Relaxed structures: Ni(001) on TiN(110) (rock salt structure)

The metal film is strained to fit the substrate, and the learned potential PET-MAD placed it. DFT then relaxed the substrate's upper half and the film's two nearest planes, with the rest of the film rigid.

The substrate's slab alone (18 N and 18 Ti atoms), relaxed in r2SCAN+rVV10:
36
Lattice="2.9876 4.2251 0 -5.9753 4.2251 0 0 0 25.4098" pbc="T T F"
N -4.482 4.226 5.5
N -1.494 4.226 5.5
N 1.493 4.226 5.5
Ti -1.494 2.112 5.639
Ti 1.494 2.112 5.639
Ti -1.494 6.337 5.639
N -2.988 2.112 6.949
N 0 2.112 6.949
Ti -2.988 4.225 6.859
Ti -0.001 4.225 6.859
Ti 2.987 4.225 6.859
N -2.988 6.338 6.949
Ti -1.494 2.113 8.447
Ti 1.494 2.113 8.447
N -4.481 4.225 8.447
N -1.494 4.225 8.447
N 1.494 4.225 8.447
Ti -1.494 6.338 8.447
N -2.988 2.112 9.946
N 0 2.112 9.946
N -2.988 6.338 9.946
Ti 0 0 9.973
Ti -2.987 4.225 9.973
Ti 0 4.225 9.973
Ti -1.494 2.112 11.543
Ti 1.493 2.112 11.543
N -4.482 4.225 11.46
N -1.494 4.225 11.46
N 1.494 4.225 11.46
Ti -1.494 6.337 11.543
Ti -2.988 4.224 12.769
Ti 0 4.224 12.769
Ti 2.987 4.224 12.769
N -2.988 2.112 12.902
N 0 2.112 12.902
N -2.988 6.337 12.902

The strained film alone (24 Ni atoms), relaxed in r2SCAN+rVV10:
24
Lattice="2.9876 4.2251 0 -5.9753 4.2251 0 0 0 25.4098" pbc="T T F"
Ni -0.906 2.407 15.156
Ni -2.897 3.815 15.156
Ni 0.588 4.519 15.156
Ni -4.889 5.223 15.156
Ni -1.404 5.928 15.156
Ni -3.395 7.336 15.156
Ni -0.657 0.646 16.767
Ni -2.648 2.054 16.767
Ni 0.837 2.759 16.767
Ni -4.64 3.463 16.767
Ni -1.155 4.167 16.767
Ni -3.146 5.575 16.767
Ni -0.907 2.405 18.479
Ni -2.899 3.814 18.479
Ni 0.587 4.518 18.479
Ni -4.891 5.222 18.479
Ni -1.405 5.926 18.479
Ni -3.397 7.335 18.479
Ni -0.658 0.645 20.212
Ni -2.65 2.053 20.212
Ni 0.836 2.757 20.212
Ni -4.641 3.462 20.212
Ni -1.156 4.166 20.212
Ni -3.148 5.574 20.212
